Relaxed structures from a DFT study of these cases:
- tetrakis(dimethylamido)hafnium adsorbed on a full inhibitor layer of aniline (bound by aniline + OH* → C6H6N* + H2O; 2.7 per nm²), less one molecule per cell, on amorphous TiO2 with 4.1 OH per nm²
- the reaction O-H* + Hf(NMe2)4 → O-Hf(NMe2)3* + HNMe2 (Hf(NMe2)4 = tetrakis(dimethylamido)hafnium) at a full inhibitor layer of aniline (bound by aniline + OH* → C6H6N* + H2O; 2.7 per nm²), less one molecule per cell, on amorphous TiO2 with 4.1 OH per nm²
- the reaction [C6H5N]H* + Hf(NMe2)4 → [C6H5N]Hf(NMe2)3* + HNMe2 (Hf(NMe2)4 = tetrakis(dimethylamido)hafnium) at a full inhibitor layer of aniline (bound by aniline + OH* → C6H6N* + H2O; 2.7 per nm²), less one molecule per cell, on amorphous TiO2 with 4.1 OH per nm²
- the reaction [C6H5N]H* + Hf(NMe2)4 → [C6H5N]Hf(NMe2)3* + HNMe2 (Hf(NMe2)4 = tetrakis(dimethylamido)hafnium) at a full inhibitor layer of aniline (bound by aniline + OH* → C6H6N* + H2O; 2.7 per nm²) on amorphous TiO2 with 4.1 OH per nm²
- the reaction O-H* + Hf(NMe2)4 → O-Hf(NMe2)3* + HNMe2 (Hf(NMe2)4 = tetrakis(dimethylamido)hafnium) at a full inhibitor layer of aniline (bound by aniline + OH* → C6H6N* + H2O; 2.7 per nm²) on amorphous TiO2 with 4.1 OH per nm²
- tetrakis(dimethylamido)hafnium adsorbed on a full inhibitor layer of aniline (bound by aniline + OH* → C6H6N* + H2O; 2.7 per nm²) on amorphous TiO2 with 4.1 OH per nm²

They can include metastable forms and reference structures, such as a clean host or a free molecule. Learned potentials proposed many of the starting structures, and made any amorphous part.

A slab (C26H45HfN7O72Ti36), relaxed in r2SCAN+rVV10 with the first 47 atoms held:
187
Lattice="13 0 0 -6.5 11.2583 0 0 0 30" pbc="T T F"
O 7.145 3.862 6
O -3.152 5.491 6.403
O 4.19 3.112 6.476
O 3.922 0.177 6.751
Ti 8.773 4.061 6.781
O -2.293 8.465 6.923
O 9.6 2.466 7.042
Ti 5.65 3.967 7.07
Ti -2.344 6.75 7.475
Ti 3.905 1.723 7.724
O 5.365 5.664 7.66
Ti -2.189 10.043 7.885
O -0.652 6.258 7.987
Ti 9.406 1.253 8.396
O 8.118 4.448 8.43
O 4.618 8.38 8.356
O 4.009 11.092 8.418
O 5.609 2.754 8.466
O 7.615 0.843 8.588
O 2.293 1.978 8.579
O -0.467 9.516 8.633
O -3.709 9.711 8.83
Ti 5.281 6.845 9.042
O 4.681 0.531 9.054
O -3.212 6.684 9.059
O 7.301 7.459 9.077
O 1.489 4.777 9.332
O 6.505 10.214 9.357
Ti 4.756 9.804 9.48
Ti 6.247 1.338 9.596
Ti 8.244 5.801 9.605
Ti 0.101 5.889 9.558
Ti -5.105 9.102 9.731
O 9.809 2.031 9.945
O 3.756 6.204 9.909
Ti 1.299 1.832 10.098
Ti 0.307 9.35 10.187
O 2.165 9.78 10.227
O -0.526 1.768 10.281
O 6.402 5.481 10.282
O 0.693 7.411 10.531
Ti 2.87 4.807 10.566
O -1.097 5.112 10.661
O 4.293 3.589 10.766
O 5.373 8.192 10.752
O -0.17 11.157 10.923
O 1.778 0.325 10.963
O 6.803 2.56 11.091
Ti 10.984 1.42 11.2
O 8.903 5.047 11.164
O -1.39 8.989 11.241
O 1.809 3.078 11.346
O 4.397 10.721 11.283
Ti 5.817 4.226 11.417
O -4.358 8.77 11.418
Ti -2.449 4.958 11.842
Ti 2.661 10.147 11.969
O 10.7 3.057 12.14
O 1.939 5.523 12.093
O 8.809 0.749 12.165
O 4.661 5.582 12.31
Ti 1.505 7.295 12.3
O 3.111 8.139 12.311
Ti -2.799 8.588 12.327
Ti 5.04 7.503 12.354
O 0.924 9.379 12.445
O -2.423 6.77 12.531
Ti -0.732 10.478 12.604
Ti 2.133 0.048 12.722
Ti 7.528 1.89 12.745
O -2.676 10.645 12.733
O 6.775 6.948 12.999
O 11.909 1.183 13.12
Ti 1.816 3.349 13.218
O 6.252 3.866 13.313
O 6.328 0.736 13.497
O 5.427 8.927 13.506
O 2.082 1.604 13.6
O -5.605 10.285 13.558
O -2.227 4.743 13.797
Ti -1.522 2.985 13.89
O 0.54 6.941 13.9
O -1.227 9.086 13.861
Ti 5.398 10.779 13.909
O 0.203 3.637 13.968
H 0.294 6.012 14.038
Ti 7.276 8.302 14.048
O 3.436 10.433 14.001
Ti 4.666 4.987 14.112
O -3.813 8.162 14.07
O 8.397 2.697 14.151
O 3.19 3.974 14.226
Ti -2.912 6.455 14.431
O 4.115 6.696 14.52
Ti 7.398 4.252 14.925
H 7.186 0.507 15.046
O 8.588 5.584 15.048
Ti -0.466 8.369 15.285
O 10.728 2.368 15.414
O 5.864 5.064 15.534
O 1.29 8.953 15.539
O -1.631 6.86 15.567
Ti 2.697 10.035 15.649
O 7.931 0.433 15.671
H 0.637 1.952 15.675
O 6.655 7.906 15.711
N 5.821 10.877 15.739
Ti 9.098 1.937 16.116
Ti 4.932 7.328 16.053
H 5.449 9.976 16.064
H 5.667 2.016 16.161
H 2.239 6.307 16.208
O 3.968 8.854 16.317
H -2.191 9.901 16.259
O 7.713 3.249 16.465
C 0.623 1.469 16.642
H 4.132 2.774 16.631
N -1.33 9.486 16.605
C -0.006 0.225 16.781
O 9.768 0.216 16.949
C 4.943 2.11 16.971
H 9.799 4.605 16.967
H 4.497 1.118 17.134
H -0.017 5.788 17.057
H 10.656 0.2 17.326
C 2.097 6.08 17.26
H -1.687 3.861 17.498
H 8.157 6.14 17.478
H 1.693 3.044 17.611
N 4.48 6.337 17.637
C 1.224 2.073 17.734
C 0.829 5.781 17.738
C 10.265 4.034 17.77
N 9.575 2.746 18.002
C -1.28 9.486 17.983
C 6.519 10.848 18.039
C 3.211 6.059 18.12
H 0.698 8.629 18.09
H 6.051 9.874 18.149
N 5.559 2.609 18.182
H 5.226 5.883 18.17
H -3.243 10.346 18.241
H 7.142 7.257 18.377
C 7.862 6.433 18.488
H 11.363 1.765 18.588
Hf 7.412 3.372 18.593
H 10.25 4.653 18.679
C -0.153 8.988 18.658
C -2.365 9.953 18.747
C 1.223 1.453 18.982
C 10.366 2 18.982
H 3.705 3.238 18.979
H 8.747 6.85 18.993
C 0.627 0.204 19.124
C 0.632 5.452 19.076
C 4.572 2.622 19.249
N 7.283 5.323 19.229
H 9.858 1.084 19.275
H -0.361 5.224 19.445
H 4.208 1.606 19.46
C 2.998 5.725 19.468
H 6.516 0.657 19.803
H 1.687 1.941 19.829
H 10.517 2.607 19.881
C 1.726 5.424 19.933
C -0.133 8.928 20.042
H 3.848 5.697 20.141
C -2.328 9.895 20.131
H -5.873 10.962 20.085
H 4.997 3.022 20.174
N 7.573 2.382 20.372
H 6.047 6.581 20.398
C 6.789 5.776 20.514
H 0.739 8.519 20.538
C 7.086 1.047 20.648
H -3.178 10.26 20.698
C -1.217 9.378 20.791
H 7.909 0.344 20.851
H 1.592 5.162 20.977
H 6.32 4.957 21.064
H 7.601 6.181 21.137
H 8.757 3.879 21.267
H 6.432 1.032 21.534
C 8.339 2.893 21.489
H 9.175 2.225 21.752
H -1.196 9.331 21.872
H 7.717 2.992 22.392

A slab (C26H45HfN7O72Ti36), relaxed in r2SCAN+rVV10 with the first 47 atoms held:
187
Lattice="13 0 0 -6.5 11.2583 0 0 0 30" pbc="T T F"
O 7.145 3.862 6
O -3.152 5.491 6.403
O 4.19 3.112 6.476
O 3.922 0.177 6.751
Ti 8.773 4.061 6.781
O -2.293 8.465 6.923
O 9.6 2.466 7.042
Ti 5.65 3.967 7.07
Ti -2.344 6.75 7.475
Ti 3.905 1.723 7.724
O 5.365 5.664 7.66
Ti -2.189 10.043 7.885
O -0.652 6.258 7.987
Ti 9.406 1.253 8.396
O 8.118 4.448 8.43
O 4.618 8.38 8.356
O 4.009 11.092 8.418
O 5.609 2.754 8.466
O 7.615 0.843 8.588
O 2.293 1.978 8.579
O -0.467 9.516 8.633
O -3.709 9.711 8.83
Ti 5.281 6.845 9.042
O 4.681 0.531 9.054
O -3.212 6.684 9.059
O 7.301 7.459 9.077
O 1.489 4.777 9.332
O 6.505 10.214 9.357
Ti 4.756 9.804 9.48
Ti 6.247 1.338 9.596
Ti 8.244 5.801 9.605
Ti 0.101 5.889 9.558
Ti -5.105 9.102 9.731
O 9.809 2.031 9.945
O 3.756 6.204 9.909
Ti 1.299 1.832 10.098
Ti 0.307 9.35 10.187
O 2.165 9.78 10.227
O -0.526 1.768 10.281
O 6.402 5.481 10.282
O 0.693 7.411 10.531
Ti 2.87 4.807 10.566
O -1.097 5.112 10.661
O 4.293 3.589 10.766
O 5.373 8.192 10.752
O -0.17 11.157 10.923
O 1.778 0.325 10.963
O 6.803 2.56 11.092
Ti 10.984 1.42 11.2
O 8.903 5.048 11.164
O -1.389 8.988 11.243
O 1.809 3.078 11.344
O 4.397 10.721 11.282
Ti 5.817 4.227 11.418
O -4.358 8.77 11.418
Ti -2.449 4.96 11.842
Ti 2.661 10.147 11.968
O 10.699 3.057 12.14
O 1.939 5.522 12.093
O 8.81 0.75 12.165
O 4.661 5.582 12.311
Ti 1.505 7.296 12.301
O 3.112 8.139 12.311
Ti -2.8 8.589 12.327
Ti 5.041 7.503 12.354
O 0.925 9.378 12.445
O -2.422 6.771 12.532
Ti -0.732 10.479 12.606
Ti 2.134 0.05 12.722
Ti 7.529 1.89 12.745
O -2.675 10.646 12.733
O 6.775 6.949 12.999
O 11.912 1.183 13.119
Ti 1.817 3.352 13.216
O 6.253 3.866 13.314
O 6.329 0.736 13.499
O 5.429 8.927 13.505
O 2.082 1.607 13.597
O -5.602 10.286 13.559
O -2.226 4.744 13.797
Ti -1.52 2.985 13.888
O 0.541 6.942 13.9
O -1.225 9.09 13.867
Ti 5.401 10.779 13.909
O 0.204 3.639 13.966
H 0.29 6.013 14.035
Ti 7.276 8.301 14.048
O 3.439 10.434 14
Ti 4.667 4.986 14.114
O -3.812 8.163 14.07
O 8.397 2.696 14.152
O 3.19 3.973 14.227
Ti -2.911 6.456 14.431
O 4.117 6.694 14.523
Ti 7.399 4.251 14.928
H 7.19 0.507 15.046
O 8.586 5.586 15.047
Ti -0.463 8.372 15.29
O 10.731 2.368 15.412
O 5.863 5.057 15.538
O 1.295 8.955 15.534
O -1.631 6.862 15.566
Ti 2.701 10.036 15.647
O 7.934 0.434 15.672
H 0.637 1.949 15.655
O 6.655 7.906 15.711
N 5.825 10.875 15.739
Ti 9.102 1.939 16.116
Ti 4.933 7.328 16.056
H 5.454 9.976 16.067
H 5.701 1.977 16.197
H 2.241 6.33 16.206
O 3.971 8.856 16.317
H -2.186 9.899 16.276
O 7.723 3.252 16.47
C 0.631 1.471 16.625
N -1.322 9.484 16.616
H 4.16 2.729 16.656
C 0.004 0.227 16.775
O 9.773 0.218 16.947
C 4.975 2.076 17.004
H 9.809 4.607 16.968
H -0.015 5.796 17.041
H 4.539 1.082 17.18
H 10.662 0.204 17.322
C 2.097 6.091 17.256
H -1.675 3.862 17.493
H 8.183 6.142 17.476
H 1.708 3.051 17.578
N 4.479 6.341 17.642
C 1.242 2.081 17.708
C 0.828 5.785 17.726
C 10.278 4.035 17.769
N 9.589 2.748 18.001
C -1.264 9.484 17.994
C 6.54 10.856 18.034
C 3.209 6.061 18.119
H 0.725 8.653 18.088
N 5.587 2.592 18.211
H 5.223 5.881 18.172
H 6.074 9.882 18.153
H -3.235 10.32 18.267
H 7.157 7.261 18.361
C 7.879 6.439 18.483
H 11.38 1.768 18.581
Hf 7.434 3.377 18.601
H 10.266 4.653 18.678
C -0.127 9 18.662
C -2.35 9.937 18.767
C 1.251 1.466 18.959
C 10.383 2.001 18.978
H 3.728 3.22 19.001
H 8.757 6.863 18.995
C 0.656 0.218 19.111
C 0.625 5.446 19.061
N 7.297 5.33 19.222
H 9.877 1.083 19.271
C 4.599 2.612 19.277
H -0.368 5.214 19.424
H 4.241 1.596 19.5
C 2.991 5.716 19.463
H 6.574 0.666 19.849
H 1.722 1.957 19.8
H 10.535 2.607 19.878
C 1.717 5.414 19.921
C -0.096 8.94 20.046
H 3.838 5.681 20.139
H -5.835 10.981 20.076
H 5.022 3.024 20.197
C -2.302 9.88 20.15
N 7.61 2.411 20.394
H 6.029 6.577 20.37
C 6.783 5.785 20.499
H 0.787 8.546 20.535
C 7.147 1.071 20.684
H -3.152 10.234 20.723
C -1.18 9.375 20.802
H 7.986 0.383 20.882
H 1.577 5.151 20.965
H 6.323 4.962 21.05
H 7.581 6.207 21.128
H 8.776 3.935 21.266
C 8.372 2.946 21.502
H 6.504 1.05 21.578
H 9.217 2.294 21.772
H -1.149 9.329 21.884
H 7.75 3.05 22.405

A slab (C18H21N3O72Ti36), relaxed in r2SCAN+rVV10 with the first 47 atoms held:
150
Lattice="13 0 0 -6.5 11.2583 0 0 0 30" pbc="T T F"
O 7.145 3.862 6
O -3.152 5.491 6.403
O 4.19 3.112 6.476
O 3.922 0.177 6.751
Ti 8.773 4.061 6.781
O -2.293 8.465 6.923
O 9.6 2.466 7.042
Ti 5.65 3.967 7.07
Ti -2.344 6.75 7.475
Ti 3.905 1.723 7.724
O 5.365 5.664 7.66
Ti -2.189 10.043 7.885
O -0.652 6.258 7.987
Ti 9.406 1.253 8.396
O 8.118 4.448 8.43
O 4.618 8.38 8.356
O 4.009 11.092 8.418
O 5.609 2.754 8.466
O 7.615 0.843 8.588
O 2.293 1.978 8.579
O -0.467 9.516 8.633
O -3.709 9.711 8.83
Ti 5.281 6.845 9.042
O 4.681 0.531 9.054
O -3.212 6.684 9.059
O 7.301 7.459 9.077
O 1.489 4.777 9.332
O 6.505 10.214 9.357
Ti 4.756 9.804 9.48
Ti 6.247 1.338 9.596
Ti 8.244 5.801 9.605
Ti 0.101 5.889 9.558
Ti -5.105 9.102 9.731
O 9.809 2.031 9.945
O 3.756 6.204 9.909
Ti 1.299 1.832 10.098
Ti 0.307 9.35 10.187
O 2.165 9.78 10.227
O -0.526 1.768 10.281
O 6.402 5.481 10.282
O 0.693 7.411 10.531
Ti 2.87 4.807 10.566
O -1.097 5.112 10.661
O 4.293 3.589 10.766
O 5.373 8.192 10.752
O -0.17 11.157 10.923
O 1.778 0.325 10.963
O 6.789 2.566 11.066
Ti 10.991 1.426 11.202
O 8.898 5.035 11.156
O 1.806 3.089 11.331
O -1.398 8.991 11.254
O 4.382 10.73 11.276
Ti 5.811 4.251 11.433
O -4.382 8.774 11.425
Ti -2.455 4.955 11.836
Ti 2.664 10.137 11.962
O 10.7 3.052 12.149
O 1.969 5.523 12.1
O 8.761 0.722 12.17
O 4.701 5.598 12.343
Ti 1.513 7.3 12.294
O 3.123 8.146 12.349
Ti -2.833 8.586 12.333
Ti 5.067 7.518 12.375
O 0.92 9.357 12.429
O -2.459 6.772 12.52
Ti -0.76 10.432 12.604
Ti 2.127 0.062 12.729
Ti 7.447 1.851 12.686
O -2.7 10.627 12.73
O 6.801 6.995 13.001
O 11.941 1.186 13.129
Ti 1.859 3.388 13.199
O 6.316 3.869 13.307
O 6.238 0.746 13.463
O 5.438 8.953 13.545
O 2.113 1.637 13.56
O -5.599 10.313 13.616
O -2.212 4.764 13.781
O 0.498 6.868 13.849
Ti -1.467 3.009 13.881
O 0.251 3.703 13.941
H 0.24 5.935 13.939
O -1.225 9.102 13.905
Ti 5.422 10.809 13.983
O 8.382 2.628 14.11
O -3.813 8.178 14.07
Ti 7.283 8.329 14.079
O 3.489 10.501 14.058
O 3.254 3.981 14.207
Ti 4.756 4.943 14.156
Ti -2.936 6.448 14.425
O 4.253 6.675 14.585
H 7.067 0.372 14.978
Ti 7.473 4.177 15.044
O 8.538 5.604 15.012
Ti -0.384 8.274 15.247
O 1.395 8.845 15.306
O 10.766 2.457 15.39
O 7.86 0.351 15.544
O 5.876 4.78 15.63
O -1.662 6.882 15.557
H 0.527 2.144 15.661
Ti 2.669 10.036 15.66
Ti 9.036 1.882 15.788
O 6.684 7.912 15.759
N 5.908 10.985 15.831
H 2.316 6.429 16.102
Ti 4.945 7.445 16.092
H 5.558 10.116 16.244
C 0.965 1.507 16.415
O 3.996 8.961 16.363
O 8.111 3.2 16.525
C 0.469 0.215 16.598
H 0.092 5.58 16.734
H -1.748 9.798 16.721
O 9.83 0.387 16.799
H 10.803 0.417 16.806
N -0.815 9.392 16.767
H 2.358 2.999 17.052
C 2.17 5.984 17.081
C 1.995 1.99 17.206
C 0.917 5.503 17.436
N 4.505 6.37 17.624
C -5.466 10.67 17.603
H 7.164 9.66 17.743
C -0.043 9.994 17.74
H 5.197 0.467 17.921
H 1.395 8.386 17.868
C 3.256 5.877 17.97
C 2.54 1.195 18.21
H 5.245 6.005 18.214
C 1.145 9.39 18.193
C -0.398 11.243 18.275
C -4.442 11.161 18.399
C 0.708 4.903 18.673
H 3.322 1.587 18.849
H -0.271 4.524 18.938
C 1.948 10.03 19.131
C 6.917 0.613 19.202
C 3.037 5.249 19.207
H -4.022 10.532 19.176
C 1.78 4.772 19.548
H 2.858 9.54 19.46
C 8.098 0.016 19.636
H 6.635 1.59 19.579
H 3.865 5.149 19.902
H 8.734 0.517 20.354
H 1.639 4.29 20.509
